Relaxed point defects in Cu2GeTeS2 (Imm2)

Each is one defect in a periodic cell, named by the atoms that it adds and removes. Nearby atoms may have rearranged, and its site needn't be the most stable one. Unless it was free, the lattice is the bulk crystal's, which may come from another functional.

P in place of one S atom (Cu16Ge8PS15Te8, charge -1), loosely relaxed in r2SCAN:
48
Lattice="7.868 0 -5.5487 -7.868 0 -5.5487 0 11.4679 0" pbc="T T T"
Cu 0.006 3.583 -11.075
Ge 0.008 0.078 -10.511
Te 0 5.76 -9.579
S 0.007 9.475 -9.547
P 0 2.049 -9.446
Cu -1.949 2.129 -8.34
Cu 1.946 2.137 -8.34
Cu -1.944 9.362 -8.327
Cu 1.952 9.363 -8.325
Ge -1.964 5.74 -7.831
Ge 1.965 5.743 -7.831
Te -1.985 0.019 -6.826
Te 1.977 0.024 -6.83
S -5.89 7.688 -6.76
S 5.907 7.687 -6.763
Te -5.911 11.441 -6.806
Te 5.918 11.443 -6.802
S -5.916 3.757 -6.749
S -1.989 3.784 -6.723
S 1.996 3.785 -6.725
S 5.92 3.755 -6.748
S -1.958 7.712 -6.741
S 1.972 7.713 -6.739
Cu 0.003 3.624 -5.565
Cu 3.941 7.843 -5.554
Cu -3.957 3.605 -5.54
Cu 3.962 3.61 -5.54
Cu -3.934 7.835 -5.547
Cu 0.002 7.84 -5.54
Ge -0.006 0.013 -5.096
Ge -3.941 11.456 -5.069
Ge 3.942 11.453 -5.067
S -3.919 1.958 -3.959
S 0.006 1.969 -3.98
S 3.93 1.956 -3.964
Te -3.956 5.724 -4.039
Te 0.004 5.727 -4.039
Te 3.947 5.733 -4.043
S -3.939 9.486 -3.967
S 0.002 9.514 -3.985
S 3.944 9.484 -3.965
Cu -1.96 2.09 -2.764
Cu 1.964 2.09 -2.769
Cu -1.965 9.346 -2.788
Cu 1.969 9.345 -2.786
Ge -1.974 5.713 -2.3
Ge 1.984 5.717 -2.303
Cu 0.003 7.84 -0.032

P in place of one S atom (Cu16Ge8PS15Te8, charge +1, atomic moments summing to 1.6 μB), relaxed in r2SCAN:
48
Lattice="7.868 0 -5.5487 -7.868 0 -5.5487 0 11.4679 0" pbc="T T T"
Cu 0.003 3.581 -11.052
Ge 0.014 0.016 -10.537
Te -0.013 5.768 -9.585
S 0.004 9.457 -9.534
P 0.018 2.021 -9.439
Cu -1.951 2.149 -8.338
Cu 1.974 2.145 -8.328
Cu -1.957 9.326 -8.333
Cu 1.969 9.326 -8.335
Ge -1.978 5.751 -7.841
Ge 1.962 5.753 -7.846
Te -1.976 0.008 -6.834
Te 1.985 -0.001 -6.833
S 5.89 7.694 -6.758
Te -5.919 11.454 -6.808
Te 5.94 11.456 -6.8
S -5.899 3.742 -6.737
S -1.979 3.783 -6.732
S 1.969 3.792 -6.731
S 5.906 3.753 -6.737
S -5.889 7.692 -6.75
S -1.96 7.707 -6.733
S 1.971 7.708 -6.733
Cu -3.938 3.592 -5.535
Cu -0.005 3.631 -5.549
Cu 3.935 3.599 -5.541
Cu -3.938 7.846 -5.544
Cu 3.939 7.842 -5.54
Cu 0 7.86 -5.533
Ge 0.004 0.017 -5.099
Ge -3.946 11.458 -5.088
Ge 3.962 11.452 -5.083
S -3.915 1.956 -3.964
S 0.01 1.973 -3.99
S 3.942 1.957 -3.974
Te -3.944 5.734 -4.04
Te -0.01 5.739 -4.03
Te 3.922 5.726 -4.029
S -3.927 9.5 -3.973
S 0.004 9.527 -3.978
S 3.932 9.497 -3.969
Cu -1.941 2.11 -2.763
Cu 1.97 2.114 -2.775
Cu -1.961 9.344 -2.792
Cu 1.968 9.339 -2.785
Ge -1.979 5.724 -2.295
Ge 1.958 5.723 -2.285
Cu -0.003 7.855 -0.056

P in place of one S atom (Cu16Ge8PS15Te8, atomic moments summing to 0.8 μB), relaxed in r2SCAN:
48
Lattice="7.868 0 -5.5487 -7.868 0 -5.5487 0 11.4679 0" pbc="T T T"
Cu -0.027 3.596 -11.066
Ge 0.004 0.029 -10.532
Te -0.004 5.765 -9.593
S 0.008 9.457 -9.539
P 0.033 2.028 -9.448
Cu -1.949 2.128 -8.366
Cu 1.966 2.095 -8.357
Cu -1.956 9.332 -8.335
Cu 1.968 9.342 -8.338
Ge -1.966 5.741 -7.839
Ge 1.969 5.73 -7.844
Te -1.963 0.001 -6.847
Te 1.995 0 -6.831
S 5.905 3.761 -6.763
S -5.889 7.68 -6.758
S 1.979 7.699 -6.751
S 5.898 7.683 -6.763
Te -5.931 11.444 -6.806
Te 5.93 11.443 -6.808
S -5.918 3.722 -6.739
S -1.978 3.772 -6.744
S 1.993 3.77 -6.747
S -1.956 7.7 -6.738
Cu -3.945 3.588 -5.55
Cu 0.008 3.621 -5.573
Cu 3.951 3.618 -5.552
Cu -3.932 7.84 -5.55
Cu 3.94 7.838 -5.55
Cu 0.012 7.843 -5.544
Ge 0.013 0.009 -5.105
Ge 3.954 11.443 -5.083
Ge -3.943 11.465 -5.094
Te -3.95 5.726 -4.057
S -3.901 1.951 -3.965
S 0.013 1.967 -3.997
S 3.934 1.954 -3.989
Te 0.005 5.725 -4.046
Te 3.933 5.726 -4.036
S -3.924 9.503 -3.984
S 0.002 9.516 -3.987
S 3.934 9.487 -3.965
Cu -1.936 2.09 -2.771
Cu 1.97 2.083 -2.781
Cu -1.963 9.342 -2.792
Cu 1.966 9.335 -2.789
Ge -1.974 5.723 -2.314
Ge 1.967 5.704 -2.287
Cu 0.002 7.843 -0.051

Ni in place of one Cu atom (Cu15Ge8NiS16Te8, charge +1, atomic moments summing to 1.8 μB), loosely relaxed in r2SCAN:
48
Lattice="7.868 0 -5.5487 -7.868 0 -5.5487 0 11.4679 0" pbc="T T T"
Ge 0.01 11.436 -10.636
Te -0.016 5.702 -9.621
S 0.043 1.932 -9.475
S -0.002 9.5 -9.499
Cu -1.944 2.12 -8.314
Cu 2.007 2.111 -8.282
Cu -1.975 9.342 -8.316
Cu 1.976 9.337 -8.335
Ge 1.96 5.713 -7.854
Ge -1.98 5.718 -7.848
Te 5.892 0.019 -6.81
S -1.955 7.682 -6.756
S 1.949 7.681 -6.765
Te 1.978 11.445 -6.805
Te -5.88 11.466 -6.816
Te -1.962 11.458 -6.813
S -5.957 3.79 -6.707
S -1.983 3.763 -6.737
S 1.968 3.767 -6.729
S 5.914 3.825 -6.733
S -5.903 7.719 -6.735
S 5.892 7.722 -6.729
Cu -3.929 7.868 -5.563
Cu -0.003 7.856 -5.554
Cu 3.908 7.857 -5.569
Ni 7.826 3.533 -5.522
Cu -3.96 3.595 -5.547
Cu -0.009 3.602 -5.545
Cu 3.935 3.615 -5.534
Cu 7.862 7.866 -5.544
Ge -3.917 0.002 -5.056
Ge 0.007 11.465 -5.062
Ge 3.929 11.466 -5.051
Te -3.94 5.741 -4.054
Te -0.009 5.742 -4.066
S 0.013 1.964 -3.958
Te 3.901 5.739 -4.031
S -3.922 9.502 -3.967
S 0 9.5 -3.965
S 3.935 9.494 -3.968
S -3.913 1.971 -3.948
S 3.945 1.971 -3.949
Cu 1.968 9.349 -2.791
Cu -1.961 9.365 -2.77
Cu 1.974 2.132 -2.735
Cu -1.944 2.151 -2.739
Ge -1.962 5.792 -2.317
Ge 1.923 5.768 -2.289

Ni in place of one Cu atom (Cu15Ge8NiS16Te8, atomic moments summing to 1 μB), loosely relaxed in r2SCAN:
48
Lattice="7.868 0 -5.5487 -7.868 0 -5.5487 0 11.4679 0" pbc="T T T"
Ni -0.038 3.616 -11.004
Ge 0.01 11.449 -10.609
Te -0.009 5.751 -9.588
S 0.046 1.981 -9.512
S 0.012 9.47 -9.516
Cu -1.93 2.141 -8.326
Cu 2.001 2.126 -8.3
Cu -1.952 9.35 -8.323
Cu 1.981 9.352 -8.333
Ge -1.982 5.745 -7.833
Ge 1.968 5.741 -7.836
Te -1.957 0.009 -6.824
Te 5.905 0.002 -6.802
S 5.982 3.751 -6.767
S -5.899 7.703 -6.75
Te -5.897 11.457 -6.809
Te 1.979 11.464 -6.814
S -6.006 3.747 -6.732
S -1.995 3.776 -6.733
S 1.996 3.778 -6.727
S -1.967 7.708 -6.736
S 1.973 7.709 -6.743
S 5.894 7.706 -6.748
Cu -4.002 3.605 -5.577
Cu -0.001 3.619 -5.558
Cu 3.994 3.616 -5.563
Cu 0.003 7.856 -5.554
Cu -3.943 7.847 -5.547
Cu 3.932 7.841 -5.545
Ge -3.925 0 -5.084
Ge 0.012 0.001 -5.082
Ge 3.947 11.464 -5.068
Te -0.009 5.738 -4.05
S -3.92 1.965 -3.983
S 0.022 1.964 -3.984
S 3.959 1.968 -3.972
Te -3.944 5.724 -4.042
Te 3.914 5.724 -4.026
S -3.92 9.507 -3.977
S 0.007 9.509 -3.974
S 3.947 9.498 -3.969
Cu -1.951 2.112 -2.798
Cu 1.986 2.114 -2.769
Cu 1.978 9.349 -2.789
Cu -1.957 9.362 -2.779
Ge -1.973 5.74 -2.3
Ge 1.944 5.729 -2.287
Cu -0.007 7.847 -0.02

Ni in place of one Cu atom (Cu31Ge16NiS32Te16, charge -1), relaxed in r2SCAN:
96
Lattice="7.868 0 -11.0975 7.868 0 11.0975 7.868 -11.4679 0" pbc="T T T"
Ge 15.735 -11.454 -10.56
Te 11.815 -5.747 -9.577
Cu 13.796 -9.33 -8.36
Cu 9.834 -2.123 -8.311
Ge 13.807 -5.731 -7.852
Ge 9.84 -5.74 -7.846
Te 13.772 -11.453 -6.823
Te 17.698 -11.453 -6.823
S 13.769 -7.695 -6.74
S 9.843 -3.786 -6.73
Cu 15.731 -7.859 -5.55
Cu 11.806 -7.852 -5.548
Cu 7.872 -3.629 -5.547
Cu 11.811 -3.615 -5.545
Ge 11.809 -11.464 -5.066
Ge 19.662 -11.465 -5.068
Ge 7.867 -0.005 -5.077
S 11.798 -9.508 -3.955
S 15.739 -9.521 -3.96
Te 7.867 -5.742 -4.012
Te 11.802 -5.739 -4.037
Te 15.735 -5.74 -4.032
S 7.867 -1.962 -3.966
S 11.799 -1.956 -3.958
Cu 13.771 -9.354 -2.772
Cu 17.71 -9.353 -2.772
Cu 5.9 -2.128 -2.772
Cu 9.83 -2.129 -2.772
Cu 13.764 -2.118 -2.764
Cu 9.832 -9.341 -2.747
Ge 5.893 -5.774 -2.267
Ge 9.843 -5.774 -2.267
Ge 13.767 -5.743 -2.292
Ge 17.705 -5.744 -2.291
Te 5.895 -0.007 -1.255
Te 9.838 -0.007 -1.257
S 13.759 -7.698 -1.181
S 17.717 -7.698 -1.179
S 5.906 -3.789 -1.189
S 9.838 -3.79 -1.189
S 13.77 -3.786 -1.185
Te 1.953 -0.002 -1.237
Te 13.783 -0.002 -1.241
S 9.766 -7.719 -1.134
Cu 11.77 -7.86 -0.009
Cu 15.735 -7.858 -0.005
Cu 19.711 -7.863 -0.012
Ni 7.869 -7.781 0.034
Cu 3.944 -3.628 0.004
Cu 7.873 -3.629 0.008
Cu 11.801 -3.628 0.005
Cu 15.74 -3.627 0
Ge 3.927 -0.008 0.48
Ge 7.868 -0.007 0.484
Ge 11.808 -0.01 0.479
Te 7.863 -5.796 1.441
S 7.87 -9.416 1.525
Te 11.786 -5.745 1.523
Te 15.736 -5.746 1.518
S 11.803 -9.518 1.585
S 15.74 -9.515 1.587
S 19.676 -9.52 1.582
S 3.932 -1.965 1.589
S 7.867 -1.966 1.59
S 11.803 -1.965 1.589
S 15.736 -1.987 1.597
Cu 9.811 -9.326 2.739
Cu 13.771 -9.352 2.773
Cu 17.712 -9.353 2.772
Cu 5.899 -2.121 2.776
Cu 9.831 -2.119 2.776
Cu 13.769 -2.123 2.784
Ge 9.791 -5.728 3.244
Ge 13.764 -5.74 3.252
Te 17.704 -11.467 4.295
Te 5.901 0 4.294
S 9.829 -7.691 4.358
S 13.765 -7.696 4.364
S 17.704 -7.696 4.362
S 5.907 -3.771 4.368
S 9.838 -3.77 4.369
S 13.77 -3.786 4.368
Cu 11.79 -7.852 5.548
Cu 15.734 -7.849 5.554
Cu 7.873 -3.612 5.553
Cu 11.803 -3.614 5.555
Ge 15.736 -11.466 6.038
S 11.811 -9.508 7.141
S 15.74 -9.508 7.142
Te 11.802 -5.739 7.06
S 7.867 -1.956 7.147
S 11.802 -1.955 7.142
Cu 13.775 -9.341 8.343
Cu 9.835 -2.117 8.335
S 9.842 -3.787 9.913
S 13.844 -7.72 9.96

Au in place of one Cu atom (AuCu15Ge8S16Te8, charge +2), loosely relaxed in r2SCAN:
48
Lattice="7.868 0 -5.5487 -7.868 0 -5.5487 0 11.4679 0" pbc="T T T"
Ge 0.007 11.417 -10.601
Te -0.026 5.837 -9.537
S 0 9.451 -9.512
S 0.044 1.836 -9.374
Cu -1.966 2.132 -8.301
Cu 2.043 2.132 -8.275
Cu -1.959 9.333 -8.307
Cu 1.965 9.328 -8.312
Ge -1.987 5.761 -7.821
Ge 1.952 5.772 -7.833
Te -5.909 0.006 -6.806
Te 5.909 0.002 -6.799
S -5.795 3.769 -6.819
S 5.755 3.788 -6.837
Te -1.976 11.462 -6.805
Te 1.981 11.456 -6.794
S -1.949 3.773 -6.743
S 1.924 3.79 -6.749
S -5.887 7.709 -6.745
S -1.971 7.718 -6.709
S 1.974 7.72 -6.709
S 5.885 7.709 -6.747
Au 7.812 3.535 -5.534
Cu -3.904 3.58 -5.544
Cu -0.009 3.603 -5.523
Cu 3.86 3.592 -5.547
Cu -3.94 7.875 -5.527
Cu 0.001 7.87 -5.52
Cu 3.941 7.874 -5.525
Ge -3.941 11.448 -5.076
Ge 3.949 11.447 -5.064
Ge 0.001 11.465 -5.069
Te -3.981 5.746 -4.065
Te 3.943 5.738 -4.052
S -3.922 1.955 -3.98
S 0.01 1.965 -3.965
S 3.967 1.961 -3.983
Te -0.007 5.738 -4.031
S 0.006 9.508 -3.952
S -3.937 9.502 -3.949
S 3.945 9.496 -3.941
Cu -1.961 2.122 -2.795
Cu 1.999 2.126 -2.806
Cu -1.962 9.347 -2.776
Cu 1.97 9.35 -2.772
Ge -2.012 5.773 -2.343
Ge 1.979 5.759 -2.322
Cu -0.001 7.883 -0.061

Au in place of one Cu atom (AuCu15Ge8S16Te8), loosely relaxed in r2SCAN:
48
Lattice="7.868 0 -5.5487 -7.868 0 -5.5487 0 11.4679 0" pbc="T T T"
Ge 0 11.439 -10.589
Te -0.009 5.85 -9.518
S 0.002 9.469 -9.514
S 0 1.863 -9.402
Cu -1.999 2.106 -8.299
Cu 1.994 2.107 -8.297
Cu -1.958 9.342 -8.311
Cu 1.962 9.34 -8.311
Ge -1.969 5.747 -7.806
Ge 1.966 5.749 -7.806
Te -5.915 0 -6.807
Te 5.903 0 -6.808
S -5.748 3.767 -6.83
S 5.745 3.768 -6.83
S -5.886 7.706 -6.752
S 5.893 7.707 -6.751
Te -1.985 11.458 -6.799
Te 1.974 11.458 -6.801
S -1.935 3.765 -6.739
S 1.934 3.767 -6.739
S -1.972 7.712 -6.71
S 1.979 7.713 -6.708
Cu -3.869 3.622 -5.526
Cu -0.001 3.624 -5.519
Cu 3.866 3.618 -5.529
Cu -0.001 7.843 -5.531
Cu -3.943 7.858 -5.53
Cu 3.942 7.86 -5.527
Ge -3.949 11.453 -5.062
Ge -0.001 11.463 -5.058
Ge 3.943 11.453 -5.06
Te -3.973 5.746 -4.052
Te 3.965 5.744 -4.056
S -3.941 1.956 -3.976
S 0.001 1.962 -3.961
S 3.946 1.957 -3.976
Te -0.005 5.733 -4.026
S -3.941 9.501 -3.951
S 0.001 9.501 -3.961
S 3.942 9.502 -3.948
Cu -1.979 2.093 -2.813
Cu 1.977 2.092 -2.813
Cu -1.967 9.359 -2.781
Cu 1.968 9.357 -2.779
Ge -2.003 5.754 -2.319
Ge 1.998 5.753 -2.319
Cu 0 7.88 -0.062
Au -0.002 3.64 -0.05

Mo in place of one Cu atom (Cu15Ge8MoS16Te8, charge +3), loosely relaxed in r2SCAN:
48
Lattice="7.868 0 -5.5487 -7.868 0 -5.5487 0 11.4679 0" pbc="T T T"
Mo 0.022 3.577 -11.047
Ge -0.008 11.333 -10.624
Te -0.006 5.739 -9.593
S -0.018 9.419 -9.464
S -0.003 1.987 -9.415
Cu -1.986 2.109 -8.254
Cu 1.977 2.103 -8.278
Cu -2.013 9.336 -8.309
Cu 1.967 9.308 -8.341
Ge -2.026 5.735 -7.827
Ge 2.013 5.741 -7.826
S -5.905 3.736 -6.773
Te -1.974 11.446 -6.808
Te 1.961 11.435 -6.815
Te -5.91 11.464 -6.795
Te 5.894 11.452 -6.803
S 5.944 3.706 -6.742
S -1.98 3.778 -6.721
S 1.98 3.773 -6.731
S -1.958 7.691 -6.732
S 1.975 7.701 -6.737
S 5.892 7.745 -6.726
S -5.883 7.754 -6.742
Cu -3.922 7.891 -5.565
Cu 0.009 7.907 -5.566
Cu 3.938 7.862 -5.552
Cu -3.94 3.587 -5.521
Cu -0.006 3.641 -5.537
Cu 3.926 3.593 -5.54
Ge -3.936 -0.001 -5.061
Ge -0.003 0.02 -5.078
Ge 3.924 11.464 -5.062
Te 3.925 5.739 -4.051
S 0.009 1.983 -3.981
Te -3.934 5.754 -4.041
Te -0.009 5.769 -4.041
S -3.935 9.5 -3.962
S -0.007 9.527 -3.969
S 3.923 9.495 -3.97
S -3.929 1.959 -3.937
S 3.946 1.961 -3.949
Cu -1.956 2.081 -2.802
Cu 1.977 2.077 -2.798
Cu -1.971 9.361 -2.797
Cu 1.963 9.386 -2.81
Ge -1.969 5.809 -2.313
Ge 1.968 5.824 -2.334
Cu 0.008 7.904 -0.07

Mo in place of one Cu atom (Cu15Ge8MoS16Te8, charge +1), loosely relaxed in r2SCAN:
48
Lattice="7.868 0 -5.5487 -7.868 0 -5.5487 0 11.4679 0" pbc="T T T"
Mo -0.005 3.609 -11.075
Ge -0.011 11.368 -10.483
Te -0.022 5.756 -9.634
S -0.012 9.353 -9.454
S -0.008 2.105 -9.421
Cu 1.981 2.153 -8.251
Cu -1.98 9.314 -8.298
Cu 1.966 9.316 -8.309
Cu -1.993 2.158 -8.246
Ge -1.997 5.753 -7.804
Ge 1.953 5.752 -7.811
S -5.884 3.721 -6.751
S 5.879 3.717 -6.756
Te 5.933 11.447 -6.781
Te -5.957 11.45 -6.781
Te -1.979 11.463 -6.832
Te 1.954 11.461 -6.831
S -1.985 3.797 -6.688
S 1.977 3.798 -6.693
S -1.994 7.699 -6.69
S 1.969 7.705 -6.7
S 5.874 7.746 -6.73
S -5.908 7.755 -6.742
Cu -0.01 7.887 -5.551
Cu -3.933 3.592 -5.501
Cu -0.002 3.632 -5.513
Cu 3.928 3.597 -5.501
Cu -3.98 7.897 -5.536
Cu 3.935 7.881 -5.52
Ge -3.961 0.007 -5.081
Ge -0.012 0.01 -5.088
Ge 3.939 0 -5.079
S -0.003 1.962 -3.967
Te 3.923 5.742 -4.038
Te -3.972 5.753 -4.047
Te -0.019 5.761 -4.036
S -3.94 9.531 -3.954
S -0.01 9.528 -3.968
S -3.946 1.956 -3.934
S 3.94 1.954 -3.94
S 3.928 9.524 -3.949
Cu -1.971 2.064 -2.777
Cu 1.966 2.066 -2.776
Cu -1.972 9.369 -2.791
Cu 1.957 9.378 -2.801
Ge -2.004 5.802 -2.308
Ge 1.958 5.805 -2.303
Cu -0.017 7.872 -0.067

Mo in place of one Cu atom (Cu15Ge8MoS16Te8, charge -1), loosely relaxed in r2SCAN:
48
Lattice="7.868 0 -5.5487 -7.868 0 -5.5487 0 11.4679 0" pbc="T T T"
Te -0.003 5.755 -10.237
Ge -0.01 11.205 -10.2
S -0.021 9.016 -9.476
S 0.012 2.281 -9.416
Cu 1.927 9.232 -8.29
Cu -1.971 2.2 -8.241
Cu 1.991 2.19 -8.229
Cu -1.948 9.252 -8.242
Ge -1.485 5.767 -7.699
Ge 1.497 5.755 -7.743
S -5.819 3.712 -6.865
S 5.847 3.703 -6.859
S 5.814 7.744 -6.868
S -5.811 7.754 -6.868
Te 1.961 11.436 -6.86
Te -1.972 11.457 -6.859
Te -6.027 11.435 -6.735
Te 6.02 11.433 -6.741
S -1.99 3.784 -6.628
S 1.995 3.79 -6.636
S -2.017 7.691 -6.58
S 1.998 7.688 -6.615
Cu -3.948 3.624 -5.48
Cu 0.002 3.588 -5.498
Cu 3.953 3.649 -5.482
Cu -4.008 7.801 -5.455
Cu 3.989 7.804 -5.478
Cu 0.001 7.898 -5.517
Ge -3.986 11.446 -5.12
Ge 3.982 11.441 -5.119
Ge 0.001 11.467 -5.128
S -3.952 1.925 -3.957
S 0.006 1.911 -3.964
S 3.974 1.932 -3.972
Te -4.183 5.715 -3.961
Te 0.008 5.738 -4.032
Te 4.197 5.728 -3.956
S -3.983 9.52 -3.963
S 3.98 9.512 -3.964
S -0.006 9.557 -3.963
Cu 1.988 9.431 -2.861
Cu -1.976 2.01 -2.809
Cu 1.998 2.007 -2.817
Cu -2.002 9.426 -2.85
Ge -2.082 5.781 -2.437
Ge 2.095 5.787 -2.433
Cu -0.001 7.973 -0.413
Mo 0.016 3.518 -0.166

Mo in place of one Cu atom (Cu15Ge8MoS16Te8, charge -3), loosely relaxed in r2SCAN:
48
Lattice="7.868 0 -5.5487 -7.868 0 -5.5487 0 11.4679 0" pbc="T T T"
Te -0.255 5.708 -10.63
Ge -0.165 11.154 -10.046
S 0.015 8.94 -9.47
S 0.08 2.384 -9.266
Cu -1.939 9.243 -8.29
Cu -1.951 2.22 -8.195
Cu 1.903 9.201 -8.199
Cu 2.067 2.262 -8.148
Ge -1.416 5.74 -7.792
Ge 1.536 5.758 -7.846
S -5.685 3.794 -6.915
S -5.79 7.745 -6.861
S 5.749 8.034 -6.922
Te -2.003 11.455 -6.852
Te 1.974 11.454 -6.875
Te -6.161 0.086 -6.658
S 6.039 3.223 -6.705
Te 5.967 11.296 -6.724
S -1.965 3.807 -6.584
S -2 7.682 -6.627
S 2.051 3.861 -6.549
S 1.985 7.64 -6.54
Cu 4.045 3.621 -5.469
Cu -3.96 7.756 -5.473
Cu -0.034 7.839 -5.473
Cu 4.003 7.878 -5.458
Cu -3.92 3.738 -5.41
Cu 0.032 3.657 -5.437
Ge -0.001 11.467 -5.155
Ge -4.056 0.018 -5.126
Ge 3.966 11.441 -5.092
S 0.025 1.899 -3.984
S -3.942 1.957 -3.955
Te 4.205 5.753 -3.972
S -4.089 9.53 -4.03
S -0.01 9.565 -3.983
S 3.999 1.92 -3.928
Te -0.242 5.741 -3.876
S 3.908 9.557 -3.881
Te -4.01 5.762 -3.841
Cu -2.074 9.463 -3.094
Cu -1.965 1.79 -2.872
Cu 2.003 2.064 -2.823
Cu 1.905 9.514 -2.733
Ge 2.028 5.838 -2.55
Ge -2.071 5.768 -1.821
Cu -0.013 8.094 -0.515
Mo 0.183 3.341 -0.177

Mo in place of one Cu atom (Cu15Ge8MoS16Te8, charge -2, atomic moments summing to 0.7 μB), loosely relaxed in r2SCAN:
48
Lattice="7.868 0 -5.5487 -7.868 0 -5.5487 0 11.4679 0" pbc="T T T"
Te -0.046 5.758 -10.348
Ge -0.059 11.181 -10.111
S -0.006 8.973 -9.459
S 0.047 2.335 -9.353
Cu -1.957 2.212 -8.226
Cu 2.027 2.213 -8.191
Cu 1.916 9.234 -8.24
Cu -1.937 9.253 -8.239
Ge -1.457 5.76 -7.71
Ge 1.499 5.758 -7.748
S -5.772 3.721 -6.885
S -5.804 7.751 -6.87
S 5.791 7.862 -6.891
Te 1.962 11.45 -6.851
Te -1.985 11.463 -6.848
Te -6.078 0.002 -6.692
S 5.888 3.5 -6.744
Te 6.004 11.376 -6.719
S -1.989 3.783 -6.6
S 2.022 3.803 -6.583
S -2.01 7.7 -6.573
S 2.007 7.687 -6.57
Cu 0.009 3.615 -5.469
Cu -3.998 7.813 -5.468
Cu 4.008 7.833 -5.463
Cu 0 7.897 -5.498
Cu 3.958 3.629 -5.415
Cu -3.94 3.663 -5.443
Ge -4.013 0.003 -5.115
Ge -0.005 0.002 -5.128
Ge 3.974 11.432 -5.094
S 0.001 1.911 -3.961
Te -0.075 5.749 -3.984
Te 4.212 5.744 -3.958
S -4.027 9.536 -3.976
S -0.001 9.568 -3.954
S -3.941 1.94 -3.939
S 3.976 1.905 -3.926
Te -4.166 5.748 -3.946
S 3.965 9.524 -3.919
Cu -2.039 9.464 -2.931
Cu -1.971 1.928 -2.798
Cu 1.983 2.006 -2.812
Cu 1.973 9.47 -2.801
Ge 2.075 5.796 -2.474
Ge -2.128 5.76 -2.269
Cu -0.006 8.014 -0.454
Mo 0.062 3.468 -0.178

Mo in place of one Cu atom (Cu15Ge8MoS16Te8, atomic moments summing to 0.7 μB), relaxed in r2SCAN:
48
Lattice="7.868 0 -5.5487 -7.868 0 -5.5487 0 11.4679 0" pbc="T T T"
Mo -0.037 3.547 -11.04
Ge 0.014 11.315 -10.391
Te -0.038 5.73 -9.701
S -0.014 9.252 -9.441
S -0.004 2.078 -9.346
Cu -1.965 9.286 -8.252
Cu 1.965 9.3 -8.295
Cu -2.015 2.165 -8.231
Cu 1.998 2.163 -8.217
Ge -1.967 5.739 -7.812
Ge 1.905 5.752 -7.827
S 5.887 3.746 -6.77
S -5.907 7.767 -6.791
S 5.874 7.751 -6.768
Te -5.965 11.436 -6.77
Te -1.984 11.459 -6.822
Te 1.969 11.453 -6.819
Te 5.97 -0.001 -6.749
S -5.947 3.704 -6.709
S -2.02 3.792 -6.662
S 1.977 3.808 -6.676
S -1.998 7.672 -6.656
S 1.966 7.693 -6.685
Cu 3.947 7.915 -5.551
Cu -3.983 3.596 -5.475
Cu -0.014 3.638 -5.513
Cu 3.938 3.617 -5.499
Cu -4.006 7.904 -5.547
Cu -0.006 7.857 -5.521
Ge -3.968 0.003 -5.075
Ge -0.005 0.013 -5.091
Ge 3.957 0.006 -5.07
Te -4.032 5.77 -4.075
Te 3.986 5.778 -4.09
S -0.001 1.959 -3.966
Te -0.005 5.747 -4.01
S -0.015 9.533 -3.971
S -3.944 1.95 -3.921
S 3.931 1.969 -3.94
S -3.941 9.526 -3.948
S 3.957 9.523 -3.948
Cu -1.968 2.073 -2.773
Cu 1.962 2.065 -2.76
Cu -1.97 9.4 -2.788
Cu 1.968 9.389 -2.846
Ge -2.034 5.797 -2.34
Ge 2.017 5.776 -2.31
Cu -0.015 7.853 -0.136

Mo in place of one Cu atom (Cu15Ge8MoS16Te8, charge +2, atomic moments summing to 0.9 μB), loosely relaxed in r2SCAN:
48
Lattice="7.868 0 -5.5487 -7.868 0 -5.5487 0 11.4679 0" pbc="T T T"
Mo 0.011 3.556 -11.063
Ge -0.015 11.352 -10.637
Te -0.015 5.733 -9.629
S -0.012 9.446 -9.471
S -0.013 1.929 -9.416
Cu -1.997 2.115 -8.258
Cu 1.971 2.116 -8.275
Cu -1.992 9.321 -8.32
Cu 1.972 9.318 -8.332
Ge -2.016 5.733 -7.832
Ge 1.977 5.737 -7.839
S -5.894 3.731 -6.766
S 5.905 3.722 -6.752
Te -1.983 11.446 -6.829
Te 1.961 11.449 -6.829
Te -5.914 11.46 -6.812
Te 5.89 11.464 -6.817
S -1.984 3.778 -6.721
S 1.971 3.78 -6.73
S -1.971 7.686 -6.737
S 1.957 7.694 -6.742
S -5.899 7.757 -6.737
S 5.89 7.751 -6.734
Cu -3.941 7.894 -5.57
Cu -0.006 7.888 -5.576
Cu 3.927 7.879 -5.576
Cu -3.932 3.589 -5.516
Cu -0.006 3.626 -5.535
Cu 3.921 3.601 -5.524
Ge -3.939 0.002 -5.068
Ge -0.008 0.004 -5.089
Ge 3.919 11.461 -5.067
Te -3.949 5.756 -4.064
Te -0.015 5.761 -4.059
Te 3.912 5.753 -4.064
S -0.004 1.964 -3.983
S -3.938 9.513 -3.969
S -0.007 9.519 -3.98
S 3.926 9.502 -3.972
S -3.942 1.957 -3.941
S 3.935 1.955 -3.95
Cu -1.965 2.091 -2.796
Cu 1.961 2.082 -2.794
Cu -1.971 9.369 -2.801
Cu 1.959 9.372 -2.81
Ge -1.978 5.817 -2.318
Ge 1.946 5.824 -2.316
Cu -0.002 7.901 -0.049
